Relaxed structures from a DFT study of interstitial H in amorphous In-Ga oxide (In:Ga = 3:1)

They can include metastable forms and reference structures, such as a clean host or a free molecule. Learned potentials proposed many of the starting structures, and made any amorphous part.

A periodic cell (Ga18HIn54O108, charge +1), relaxed in r2SCAN:
181
Lattice="13.2832 0 0 0 13.2832 0 0 0 13.2832" pbc="T T T"
O 8.012 12.408 0.017
O 13.107 0.475 0.146
In 10.886 2.091 0.139
In 0.726 2.567 0.119
O 6.93 4.739 0.058
O 13.2 11.203 0.112
O 5.128 2.287 0.252
O 3.946 4.788 0.26
O 12.99 5.302 0.301
O 5.583 7.521 0.353
O 10.477 11.563 0.358
In 12.24 7.3 0.816
O 5.175 12.625 0.952
Ga 9.361 12.789 1.229
In 9.516 5.446 1.327
In 3.773 1.024 1.368
Ga 11.279 10.156 1.412
O 2.158 12.905 1.409
Ga 8.338 8.858 1.509
O 12.249 2.906 1.595
In 6.638 3.381 1.64
O 3.031 8.76 1.56
O 7.482 1.48 1.659
O 6.79 9.789 1.728
O 10.47 0.853 1.753
In 2.899 10.968 1.915
O 1.727 3.155 2.034
O 8.517 7.133 2.05
In 5.133 8.472 2.139
In 0.142 12.581 2.095
In 3.238 4.702 2.333
O 11.273 6.041 2.44
O 12.232 8.74 2.367
In 13.028 4.701 2.466
O 1.445 5.878 2.474
O 9.713 9.65 2.455
In 6.388 11.655 2.49
O 8.188 4.479 2.69
O 4.976 3.622 2.824
O 11.769 11.447 2.781
O 1.194 10.943 2.938
O 8.559 12.323 2.885
O 4.017 6.612 2.998
O 4.585 10.534 2.964
In 2.146 7.701 3.148
O 3.354 1.139 3.385
In 11.606 1.902 3.381
O 13.275 0.667 3.714
In 7.941 0.997 3.71
In 10.726 7.851 3.697
In 7.57 6.189 3.765
O 6.228 7.897 3.886
O 6.09 13.162 3.88
In 1.621 2.301 4.025
In 10.046 11.261 4.026
In 13.136 10.011 4.09
O 9.774 2.017 4.273
O 12.908 3.476 4.27
O 0.638 8.098 4.421
Ga 4.426 0.23 4.541
Ga 4.659 7.023 4.732
O 3.542 8.624 4.686
O 8.842 7.738 4.791
O 7.085 2.541 4.882
In 5.133 3.488 4.905
O 2.985 3.89 4.879
O 5.756 5.537 4.936
O 11.276 9.595 4.907
Ga 4.462 10.263 4.861
O 6.329 10.421 4.929
Ga 7.403 8.878 5.215
O 11.426 6.728 5.342
O 3.737 11.972 5.27
In 8.985 3.467 5.476
O 8.771 10.377 5.52
O 8.301 5.357 5.58
O 0.451 11.244 5.732
O 10.99 12.335 5.72
O 8.237 0.208 5.892
O 4.589 1.554 5.86
In 13.108 13.267 5.879
O 1.526 1.416 5.96
In 13.278 7.178 6.137
O 11.838 1.678 6.288
In 7.309 11.685 6.309
In 12.435 3.686 6.431
O 3.627 6.654 6.358
O 0.623 5.228 6.54
In 9.749 6.634 6.589
O 6.543 7.937 6.633
In 10.523 10.247 6.747
In 2.633 4.865 6.753
O 4.354 9.829 6.781
In 10.082 0.667 6.861
In 6.711 1.587 6.88
Ga 3.06 1.676 6.934
O 10.504 4.473 6.883
In 6.565 5.78 6.909
Ga 3.155 8.377 6.941
O 5.932 3.707 7.017
O 1.344 8.648 7.064
Ga 0.703 10.395 7.32
O 5.895 12.832 7.303
O 8.772 2.388 7.377
In 3.961 11.865 7.37
O 10.184 8.395 7.724
O 3.14 3.213 7.947
O 13.193 12.832 8.019
O 7.447 10.471 8.051
O 3.273 0.392 8.217
O 8.338 5.996 8.191
O 12.618 6.96 8.173
O 12.319 10.081 8.161
O 9.906 11.682 8.196
In 5.858 9.15 8.304
O 2.105 11.115 8.267
O 12.984 3.747 8.583
In 9.202 4.079 8.615
O 5.466 5.758 8.753
O 3.759 8.331 8.808
Ga 11.669 8.386 8.812
O 6.274 1.669 8.94
Ga 0.164 5.526 8.96
In 5.492 3.561 9.122
O 2.086 5.424 9.075
O 10.761 0.887 9.159
O 4.85 11.128 9.232
In 11.669 12.099 9.172
In 1.555 13.123 9.239
Ga 8.557 11.05 9.354
In 5.882 13.019 9.536
O 6.857 8.168 9.843
In 12.145 2.357 9.942
In 2.108 3.345 9.869
O 7.393 4.249 9.897
Ga 7.206 6.29 9.861
In 3.881 6.519 9.92
In 3.083 10.179 9.914
O 7.935 12.682 9.99
O 0.886 1.648 10.062
O 10.298 3.619 10.334
H 1.231 8.376 10.402
In 9.159 0.941 10.589
O 11.534 8.438 10.593
O 4.087 3.483 10.679
O 12.971 5.674 10.743
O 1.277 9.307 10.659
O 2.352 12.117 10.845
O 9.289 10.318 10.851
O 12.356 11.645 11.012
O 8.599 6.316 11.146
O 5.62 6.339 11.261
O 4.212 9.364 11.525
O 5.321 13.274 11.512
O 2.819 6.913 11.646
In 9.79 8.034 11.705
In 8.235 4.123 11.788
In 6.181 8.486 11.815
O 6.532 10.553 11.83
O 7.971 1.992 11.881
In 11.446 4.851 11.927
In 12.785 9.652 11.868
O 10.623 0.529 12.035
O 12.334 2.889 12.021
O 1.822 3.863 11.998
In 1.185 5.866 12.23
Ga 8.275 10.835 12.317
In 4.76 11.472 12.334
Ga 3.694 3.175 12.493
Ga 11.819 12.459 12.623
In 1.583 12.608 12.668
In 2.626 8.703 12.765
O 2.61 1.596 12.937
O 0.623 7.989 12.945
O 8.361 8.992 12.942
In 6.606 0.777 13.018
Ga 5.413 5.78 13.006
O 10.574 6.473 12.971
O 2.894 10.872 13.124
O 9.832 3.899 13.196
O 11.251 9.035 13.179

A periodic cell (Ga18HIn54O108, charge +1), relaxed in HSE06:
181
Lattice="13.2832 0 0 0 13.2832 0 0 0 13.2832" pbc="T T T"
O 6.908 4.711 0.037
O 8.035 12.406 0.012
In 10.887 2.107 0.14
In 0.729 2.561 0.114
O 13.227 11.199 0.072
O 13.119 0.461 0.159
O 5.128 2.265 0.257
O 3.951 4.775 0.262
O 13.003 5.321 0.304
O 5.579 7.516 0.354
O 10.512 11.573 0.389
In 12.246 7.306 0.811
O 5.196 12.622 0.95
Ga 9.379 12.788 1.231
In 9.535 5.455 1.338
In 3.781 0.99 1.352
Ga 11.274 10.145 1.429
O 2.166 12.877 1.401
Ga 8.346 8.855 1.532
O 12.252 2.914 1.583
In 6.627 3.387 1.639
O 3.032 8.745 1.559
O 7.468 1.496 1.671
O 10.443 0.89 1.753
O 6.798 9.778 1.77
In 2.89 10.941 1.921
O 1.71 3.169 2.045
O 8.529 7.129 2.061
In 5.136 8.463 2.142
In 0.148 12.583 2.105
In 3.239 4.699 2.326
O 11.285 6.038 2.439
O 12.223 8.726 2.374
In 13.039 4.7 2.461
O 1.455 5.867 2.505
O 9.719 9.651 2.474
In 6.386 11.649 2.489
O 8.175 4.499 2.668
O 4.985 3.656 2.833
O 11.78 11.442 2.785
O 1.185 10.94 2.928
O 8.575 12.332 2.888
O 4.015 6.608 3.005
O 4.581 10.531 2.96
In 2.155 7.69 3.155
O 3.364 1.132 3.362
In 11.597 1.915 3.361
O 13.254 0.676 3.701
In 7.939 0.997 3.707
In 10.739 7.858 3.709
In 7.574 6.191 3.765
O 6.231 7.882 3.885
O 6.095 13.155 3.864
In 1.624 2.293 4.008
In 10.056 11.265 4.034
In 13.143 10.016 4.098
O 9.783 2.011 4.308
O 12.883 3.473 4.259
O 0.654 8.113 4.42
Ga 4.432 0.23 4.529
Ga 4.66 7.017 4.735
O 3.562 8.622 4.681
O 8.847 7.74 4.793
O 7.083 2.534 4.881
In 5.137 3.493 4.907
O 2.993 3.863 4.887
O 11.283 9.614 4.91
Ga 4.474 10.261 4.863
O 6.337 10.412 4.946
O 5.755 5.537 4.956
Ga 7.404 8.869 5.22
O 3.763 11.971 5.272
O 11.433 6.758 5.356
In 8.96 3.47 5.479
O 8.779 10.384 5.526
O 8.297 5.361 5.571
O 0.44 11.261 5.729
O 10.981 12.359 5.718
O 4.592 1.554 5.845
O 8.221 0.21 5.903
O 1.537 1.396 5.918
In 13.108 13.278 5.881
In 0.008 7.187 6.134
O 11.86 1.686 6.327
In 7.315 11.68 6.318
In 12.415 3.708 6.415
O 3.602 6.653 6.351
O 0.619 5.232 6.497
In 9.747 6.63 6.579
O 6.544 7.93 6.635
In 2.614 4.862 6.727
In 10.078 0.705 6.799
O 4.354 9.829 6.786
In 10.521 10.234 6.751
In 6.702 1.584 6.881
Ga 3.054 1.685 6.908
O 10.486 4.479 6.862
In 6.565 5.774 6.917
Ga 3.153 8.379 6.941
O 5.941 3.703 7.024
O 1.349 8.669 7.037
Ga 0.704 10.412 7.317
O 5.9 12.825 7.304
O 8.774 2.399 7.372
In 3.967 11.868 7.371
O 10.204 8.376 7.711
O 3.104 3.22 7.919
O 13.211 12.817 8.021
O 12.322 10.076 8.145
O 7.436 10.473 8.058
O 3.25 0.392 8.18
O 8.334 5.985 8.186
O 12.664 6.981 8.18
O 9.923 11.644 8.212
In 5.855 9.148 8.29
O 2.113 11.117 8.265
O 12.926 3.784 8.557
In 9.211 4.083 8.613
O 5.462 5.743 8.761
O 3.756 8.332 8.803
Ga 11.68 8.387 8.809
O 6.241 1.663 8.924
Ga 0.157 5.529 8.976
In 5.516 3.563 9.134
O 2.074 5.41 9.09
O 10.771 0.896 9.196
O 4.84 11.146 9.237
In 11.674 12.119 9.156
In 1.562 13.146 9.234
Ga 8.562 11.043 9.353
In 5.896 13.016 9.535
O 6.81 8.158 9.839
In 12.144 2.39 9.926
In 2.137 3.35 9.867
O 7.406 4.25 9.904
Ga 7.206 6.292 9.862
In 3.873 6.531 9.909
In 3.076 10.193 9.91
O 0.885 1.688 10.001
O 7.944 12.681 9.975
O 10.314 3.667 10.325
H 1.245 8.39 10.416
In 9.178 0.9 10.621
O 11.508 8.451 10.587
O 4.097 3.445 10.678
O 1.272 9.321 10.662
O 12.963 5.674 10.753
O 2.318 12.134 10.846
O 9.234 10.295 10.861
O 12.3 11.636 11.005
O 8.582 6.332 11.155
O 5.595 6.337 11.262
O 4.18 9.361 11.511
O 5.363 13.247 11.517
O 2.803 6.913 11.631
In 9.785 8.032 11.721
In 8.238 4.12 11.791
In 6.125 8.468 11.798
O 7.984 1.986 11.87
In 11.45 4.853 11.935
In 12.771 9.652 11.854
O 6.503 10.507 11.908
O 12.333 2.888 12.017
O 1.824 3.861 11.994
O 10.617 0.529 12.079
In 1.182 5.86 12.216
Ga 8.251 10.809 12.336
In 4.765 11.476 12.35
Ga 3.697 3.165 12.498
Ga 11.825 12.457 12.626
In 1.57 12.558 12.681
In 2.616 8.696 12.763
O 0.624 7.991 12.937
In 6.624 0.781 13.023
O 2.61 1.613 12.964
Ga 5.41 5.775 13.005
O 10.582 6.473 12.972
O 8.398 9 12.979
O 2.92 10.861 13.133
O 9.832 3.911 13.196
O 11.269 9.038 13.187

A periodic cell (Ga18HIn54O108, charge +1), relaxed in r2SCAN:
181
Lattice="13.2832 0 0 0 13.2832 0 0 0 13.2832" pbc="T T T"
O 6.928 4.735 0.028
O 13.187 0.379 0.056
In 10.868 2.033 0.137
In 0.706 2.568 0.111
O 5.116 2.29 0.25
O 3.991 4.78 0.289
O 13.004 5.196 0.299
O 12.914 11.068 0.316
O 10.303 11.452 0.254
O 5.756 7.509 0.383
In 12.261 7.223 0.86
O 5.22 12.652 0.968
Ga 9.336 12.758 1.212
Ga 11.389 10.176 1.297
In 3.814 1.027 1.411
In 9.549 5.388 1.374
Ga 8.355 8.879 1.442
O 2.169 12.928 1.439
O 3.055 8.781 1.462
O 12.263 2.815 1.577
In 6.598 3.407 1.615
O 10.539 0.738 1.727
O 7.481 1.528 1.66
O 6.802 9.8 1.669
In 2.901 10.968 1.853
O 1.694 3.175 2.056
O 8.724 7.203 2.133
In 5.128 8.488 2.103
In 0.148 12.528 2.054
In 3.236 4.715 2.341
In 13.085 4.616 2.432
O 12.186 8.708 2.35
O 9.711 9.712 2.389
O 1.439 5.888 2.475
O 11.301 5.946 2.518
In 6.393 11.652 2.504
O 8.121 4.535 2.665
O 4.954 3.599 2.832
O 11.754 11.436 2.785
O 4.022 6.622 2.944
O 4.587 10.558 2.924
O 1.195 10.858 2.888
O 8.526 12.339 2.874
In 2.135 7.745 3.056
O 3.351 1.15 3.412
In 11.599 1.843 3.379
In 10.545 7.951 3.539
O 0 0.629 3.704
In 7.916 1.019 3.698
In 7.541 6.206 3.767
O 6.242 7.91 3.861
O 6.084 13.164 3.904
In 1.61 2.282 4.035
In 10.031 11.264 3.981
In 13.097 9.989 4.059
O 9.735 2.093 4.153
O 12.858 3.451 4.272
O 0.639 8.083 4.394
O 3.547 8.639 4.539
Ga 4.421 0.226 4.565
H 11.531 5.865 4.724
Ga 4.613 7.051 4.694
O 8.828 7.732 4.841
Ga 4.424 10.264 4.825
O 7.071 2.54 4.905
In 5.123 3.499 4.912
O 2.975 3.891 4.88
O 5.71 5.572 4.937
O 11.245 9.519 4.888
O 6.294 10.425 4.913
O 11.428 6.694 5.218
Ga 7.371 8.89 5.224
O 3.704 11.965 5.258
In 8.984 3.428 5.506
O 8.744 10.387 5.481
O 8.273 5.329 5.561
O 0.418 11.216 5.709
O 10.969 12.309 5.672
O 8.235 0.223 5.904
O 4.565 1.57 5.863
In 13.061 13.234 5.86
O 1.46 1.455 5.992
In 0.108 7.171 6.124
O 11.765 1.633 6.283
O 3.558 6.701 6.33
In 7.277 11.703 6.278
O 0.612 5.19 6.436
In 12.451 3.604 6.46
In 9.666 6.619 6.588
In 2.624 4.874 6.748
O 6.537 7.955 6.652
O 4.32 9.796 6.747
In 10.504 10.259 6.705
O 10.51 4.501 6.833
In 6.686 1.586 6.887
Ga 3.034 1.688 6.93
In 6.523 5.802 6.909
In 10.058 0.568 6.96
O 5.916 3.738 7.005
Ga 3.145 8.375 7.063
O 1.334 8.658 7.077
Ga 0.667 10.409 7.321
O 5.848 12.823 7.274
O 8.774 2.38 7.407
In 3.92 11.828 7.362
O 10.22 8.355 7.62
O 3.124 3.226 7.948
O 7.45 10.478 8.022
O 13.11 12.762 8.009
O 12.585 6.908 8.089
O 12.281 10.056 8.15
O 9.904 11.737 8.126
O 3.227 0.372 8.172
O 8.315 5.983 8.186
In 5.85 9.177 8.342
O 2.071 11.098 8.272
O 12.952 3.765 8.575
In 9.19 4.077 8.622
O 5.421 5.78 8.752
Ga 11.666 8.349 8.763
O 6.133 1.692 8.901
O 3.783 8.358 8.865
Ga 0.14 5.541 8.994
In 5.462 3.604 9.111
O 2.055 5.441 9.069
O 10.771 0.846 9.194
O 4.815 11.113 9.223
In 1.489 13.132 9.177
Ga 8.514 11.155 9.315
In 11.624 12.005 9.252
In 5.787 13.047 9.521
O 6.923 8.178 9.833
O 7.882 12.824 9.784
In 12.136 2.337 9.928
In 2.108 3.365 9.874
O 7.378 4.254 9.895
Ga 7.207 6.294 9.879
O 0.879 1.673 10.017
In 3.874 6.556 9.972
In 3.019 10.245 10.011
O 10.302 3.609 10.327
O 11.51 8.402 10.535
In 9.161 0.908 10.614
O 4.078 3.511 10.689
O 12.956 5.663 10.767
O 9.444 10.612 10.773
O 2.406 12.27 10.776
O 1.438 9.353 10.957
O 12.451 11.595 11.043
O 8.651 6.271 11.128
O 5.677 6.372 11.253
O 5.322 13.266 11.521
O 4.333 9.398 11.578
In 9.872 7.92 11.742
In 8.246 4.116 11.786
O 2.962 6.813 11.787
In 6.289 8.526 11.824
In 12.868 9.542 11.824
O 6.709 10.598 11.768
O 7.981 1.998 11.871
O 10.629 0.462 12.047
O 12.321 2.823 12.011
O 1.822 3.859 12.012
In 11.464 4.784 11.954
In 1.201 5.888 12.239
Ga 8.472 10.896 12.321
In 4.906 11.428 12.367
Ga 3.7 3.207 12.501
Ga 11.815 12.373 12.62
In 1.782 12.819 12.614
In 2.6 8.735 12.657
O 8.438 8.988 12.869
In 6.606 0.805 13.012
O 2.619 1.609 12.966
Ga 5.422 5.813 12.992
O 10.591 6.382 13.033
O 0.646 7.857 13.046
O 11.291 8.931 13.12
O 2.94 10.995 13.065
O 9.831 3.844 13.22
O 8 12.484 13.261

A periodic cell (Ga18HIn54O108, charge +1), relaxed in HSE06:
181
Lattice="13.2832 0 0 0 13.2832 0 0 0 13.2832" pbc="T T T"
O 6.899 4.705 0.003
O 13.188 0.374 0.055
In 10.871 2.051 0.123
In 0.705 2.566 0.098
O 5.103 2.268 0.252
O 3.987 4.766 0.284
O 13.01 5.209 0.293
O 12.922 11.075 0.312
O 10.323 11.467 0.275
O 5.723 7.505 0.385
In 12.258 7.233 0.85
O 5.228 12.653 0.963
Ga 9.348 12.759 1.216
Ga 11.396 10.183 1.302
In 3.812 0.997 1.395
In 9.576 5.405 1.379
O 2.167 12.911 1.446
O 3.051 8.772 1.465
Ga 8.365 8.882 1.476
O 12.274 2.821 1.554
In 6.591 3.414 1.611
O 10.504 0.786 1.716
O 7.458 1.542 1.667
O 6.809 9.785 1.734
In 2.889 10.948 1.862
O 1.695 3.175 2.056
In 5.126 8.483 2.117
In 0.147 12.525 2.06
O 8.761 7.213 2.165
In 3.242 4.708 2.333
O 12.172 8.703 2.349
In 13.095 4.616 2.42
O 9.718 9.728 2.407
O 1.454 5.87 2.498
O 11.323 5.938 2.506
In 6.39 11.655 2.493
O 8.11 4.57 2.627
O 4.974 3.641 2.842
O 11.755 11.443 2.789
O 4.583 10.566 2.923
O 1.186 10.863 2.887
O 8.541 12.354 2.88
O 4.021 6.614 2.953
In 2.148 7.727 3.062
O 3.375 1.146 3.391
In 11.591 1.862 3.351
In 10.543 7.977 3.549
O 13.258 0.638 3.686
In 7.919 1.025 3.69
In 7.55 6.205 3.774
O 6.249 7.888 3.865
O 6.101 13.154 3.896
In 1.619 2.269 4.011
In 10.038 11.274 3.991
In 13.102 9.99 4.06
O 9.74 2.092 4.172
O 12.842 3.45 4.254
O 0.655 8.095 4.388
O 3.576 8.636 4.527
Ga 4.437 0.224 4.554
H 11.541 5.903 4.69
Ga 4.618 7.04 4.699
Ga 4.437 10.263 4.83
O 7.076 2.531 4.908
In 5.133 3.499 4.916
O 2.987 3.862 4.884
O 8.83 7.736 4.855
O 11.252 9.543 4.886
O 6.303 10.413 4.941
O 5.711 5.567 4.965
O 11.434 6.713 5.206
Ga 7.368 8.88 5.239
O 3.735 11.967 5.266
In 8.973 3.427 5.512
O 8.755 10.395 5.492
O 8.273 5.327 5.554
O 0.404 11.231 5.705
O 10.961 12.321 5.694
O 8.234 0.225 5.942
O 1.48 1.424 5.94
O 4.579 1.566 5.851
In 13.061 13.247 5.852
In 0.118 7.176 6.113
O 11.783 1.641 6.31
O 3.534 6.696 6.322
In 7.288 11.697 6.292
In 12.428 3.627 6.434
O 0.608 5.196 6.397
In 9.666 6.616 6.579
In 2.607 4.866 6.718
O 6.533 7.944 6.662
In 10.511 10.257 6.708
O 10.498 4.516 6.814
O 4.315 9.795 6.753
In 10.066 0.595 6.948
In 6.689 1.582 6.89
Ga 3.034 1.692 6.898
In 6.526 5.792 6.923
O 5.931 3.726 7.019
O 1.34 8.672 7.045
Ga 3.144 8.372 7.062
Ga 0.68 10.42 7.309
O 5.86 12.814 7.287
O 8.786 2.4 7.406
In 3.931 11.831 7.367
O 10.251 8.343 7.601
O 3.09 3.227 7.914
O 7.441 10.48 8.036
O 13.143 12.777 8.005
O 3.219 0.375 8.137
O 12.63 6.929 8.09
O 12.297 10.059 8.137
O 8.315 5.98 8.181
O 9.928 11.698 8.165
In 5.842 9.179 8.334
O 2.08 11.102 8.271
O 12.896 3.794 8.54
In 9.198 4.089 8.621
O 5.42 5.757 8.764
Ga 11.685 8.353 8.758
O 6.152 1.676 8.9
O 3.777 8.351 8.859
Ga 0.136 5.537 8.994
In 5.497 3.589 9.128
O 2.046 5.422 9.076
O 10.773 0.857 9.204
O 4.804 11.123 9.231
In 11.665 12.028 9.22
In 1.511 13.165 9.172
Ga 8.535 11.114 9.327
In 5.828 13.03 9.523
O 6.867 8.174 9.84
O 7.908 12.777 9.835
In 12.133 2.372 9.907
In 2.136 3.368 9.864
O 7.393 4.261 9.904
Ga 7.204 6.3 9.889
O 0.875 1.716 9.959
In 3.872 6.56 9.96
In 3.002 10.257 10.012
O 10.315 3.65 10.315
O 11.502 8.4 10.528
In 9.173 0.88 10.631
O 4.089 3.462 10.681
O 12.957 5.649 10.765
O 9.356 10.486 10.807
O 2.359 12.28 10.786
O 1.427 9.39 10.981
O 12.38 11.576 11.039
O 8.635 6.297 11.138
O 5.653 6.37 11.258
O 5.357 13.246 11.517
O 4.29 9.403 11.57
In 9.858 7.95 11.744
In 8.25 4.119 11.79
O 2.933 6.816 11.756
In 6.227 8.511 11.823
In 12.85 9.545 11.814
O 7.994 1.994 11.862
O 6.653 10.554 11.867
O 12.319 2.831 11.997
O 1.83 3.85 12.007
In 11.467 4.796 11.956
O 10.626 0.469 12.065
In 1.195 5.878 12.224
Ga 8.42 10.864 12.346
In 4.878 11.44 12.374
Ga 3.697 3.188 12.499
Ga 11.81 12.372 12.625
In 1.764 12.802 12.633
In 2.581 8.726 12.654
O 8.441 8.981 12.916
In 6.616 0.807 13.012
O 2.606 1.597 12.974
Ga 5.412 5.804 12.992
O 10.593 6.395 13.023
O 0.643 7.845 13.038
O 11.3 8.941 13.119
O 2.943 11.001 13.081
O 9.834 3.861 13.216
O 8.006 12.475 13.269

A periodic cell (Ga18HIn54O108, charge +1), relaxed in r2SCAN:
181
Lattice="13.2832 0 0 0 13.2832 0 0 0 13.2832" pbc="T T T"
O 7.055 4.743 0.01
O 13.164 0.428 0.053
In 10.969 2.049 0.14
In 0.754 2.588 0.104
O 7.961 12.422 0.087
O 5.12 2.295 0.25
O 4.08 4.762 0.304
O 12.903 5.269 0.279
O 12.948 11.11 0.311
O 10.338 11.505 0.29
O 5.736 7.511 0.402
In 12.148 7.27 0.791
O 5.139 12.665 0.982
In 9.391 5.45 1.247
Ga 9.357 12.786 1.249
Ga 11.391 10.208 1.345
O 2.154 12.974 1.421
In 3.679 1.197 1.464
O 3.06 8.781 1.489
Ga 8.348 8.888 1.521
O 12.361 2.85 1.591
In 6.612 3.378 1.621
O 10.552 0.797 1.732
O 7.476 1.486 1.669
O 6.796 9.813 1.736
In 2.921 11.021 1.878
O 1.99 2.931 1.96
O 8.574 7.176 2.104
In 5.122 8.501 2.135
In 0.152 12.556 2.058
In 3.261 4.655 2.339
O 12.209 8.72 2.342
O 11.182 6.017 2.384
O 9.746 9.671 2.429
In 12.906 4.737 2.468
O 1.427 5.752 2.473
In 6.383 11.693 2.469
O 8.106 4.51 2.651
O 4.958 3.495 2.834
O 11.763 11.466 2.801
O 3.999 6.563 2.941
O 1.207 10.912 2.894
O 8.568 12.343 2.909
In 2.123 7.663 3.014
O 4.591 10.581 2.955
In 11.625 1.862 3.403
O 3.341 1.057 3.486
In 10.662 7.872 3.642
O 0.016 0.643 3.709
In 7.939 1.005 3.72
In 7.551 6.199 3.764
O 6.212 7.883 3.877
In 1.629 2.271 4.031
In 13.141 9.979 4.047
In 10.053 11.237 4.016
O 6.13 13.125 3.955
O 9.75 2.091 4.165
O 12.921 3.464 4.232
O 0.657 8.056 4.348
O 3.552 8.604 4.518
Ga 4.46 0.186 4.6
Ga 4.607 7.014 4.686
O 8.817 7.745 4.823
Ga 4.422 10.227 4.845
O 7.091 2.527 4.92
In 5.141 3.46 4.916
O 2.994 3.858 4.881
O 5.709 5.526 4.92
O 11.286 9.566 4.908
O 6.286 10.387 4.986
Ga 7.365 8.865 5.238
O 11.407 6.698 5.256
O 3.733 11.938 5.299
In 8.995 3.447 5.494
O 8.759 10.38 5.508
O 8.283 5.338 5.555
O 0.461 11.23 5.691
O 10.989 12.31 5.744
O 8.255 0.21 5.934
O 4.609 1.546 5.896
In 13.093 13.242 5.859
O 1.489 1.447 5.999
In 13.268 7.126 6.05
O 11.787 1.672 6.199
O 3.588 6.655 6.335
In 7.296 11.686 6.301
In 12.429 3.66 6.418
O 0.622 5.185 6.49
In 9.755 6.616 6.542
In 2.626 4.847 6.74
O 6.51 7.923 6.654
In 10.501 10.214 6.739
O 4.269 9.758 6.761
In 10.096 0.617 6.924
In 6.719 1.57 6.907
Ga 3.056 1.677 6.936
O 10.492 4.469 6.874
In 6.536 5.788 6.88
O 5.952 3.72 7.035
Ga 3.111 8.314 7.045
O 1.306 8.6 7.015
Ga 0.714 10.356 7.261
O 5.88 12.812 7.326
O 8.778 2.379 7.405
In 3.929 11.816 7.384
O 10.199 8.348 7.738
O 3.158 3.216 7.961
O 7.44 10.43 8.03
O 13.14 12.879 8.008
O 12.59 6.899 8.098
O 12.334 10.071 8.112
O 3.267 0.374 8.196
O 8.303 5.969 8.158
O 9.919 11.628 8.229
In 5.797 9.168 8.306
O 2.057 11.096 8.264
O 12.902 3.753 8.571
In 9.184 4.074 8.611
O 5.417 5.76 8.771
Ga 11.744 8.368 8.768
O 3.728 8.31 8.859
O 6.269 1.68 8.965
Ga 0.137 5.521 8.966
In 5.473 3.565 9.112
O 2.053 5.413 9.09
O 10.769 0.847 9.158
O 4.805 11.083 9.227
In 11.703 12.005 9.187
In 1.524 13.146 9.189
Ga 8.531 10.998 9.351
In 5.839 13.008 9.54
H 9.202 6.853 9.683
Ga 7.059 6.298 9.834
O 6.794 8.183 9.832
In 12.136 2.333 9.935
In 2.114 3.367 9.894
O 7.899 12.639 9.928
O 0.892 1.683 10.041
O 7.39 4.34 9.996
In 3.837 6.529 9.989
In 3 10.201 9.983
O 10.204 3.593 10.371
O 11.64 8.495 10.539
In 9.181 0.793 10.588
O 8.922 6.687 10.601
O 4.095 3.541 10.684
O 12.94 5.654 10.744
O 2.386 12.227 10.788
O 9.324 10.357 10.871
O 1.453 9.307 10.953
O 12.422 11.624 11.035
O 5.719 6.364 11.29
O 5.282 13.253 11.508
O 4.283 9.393 11.583
In 9.914 8.255 11.693
O 7.914 1.792 11.845
In 8.231 3.807 11.796
O 2.954 6.791 11.814
In 6.221 8.543 11.843
O 6.611 10.603 11.826
In 11.41 4.843 11.926
In 12.933 9.615 11.852
O 10.648 0.494 12.035
O 12.339 2.885 11.993
O 1.849 3.909 12.046
In 1.147 5.919 12.235
Ga 8.347 10.871 12.39
In 4.793 11.442 12.357
Ga 3.722 3.218 12.49
Ga 11.816 12.395 12.628
In 1.764 12.833 12.613
In 2.591 8.72 12.689
O 2.634 1.595 12.85
O 10.422 6.465 12.892
O 8.377 8.993 12.948
Ga 5.49 5.803 13.029
In 6.523 0.717 13.072
O 0.63 7.874 13.077
O 11.306 9.018 13.125
O 2.871 10.976 13.094
O 9.831 3.823 13.2
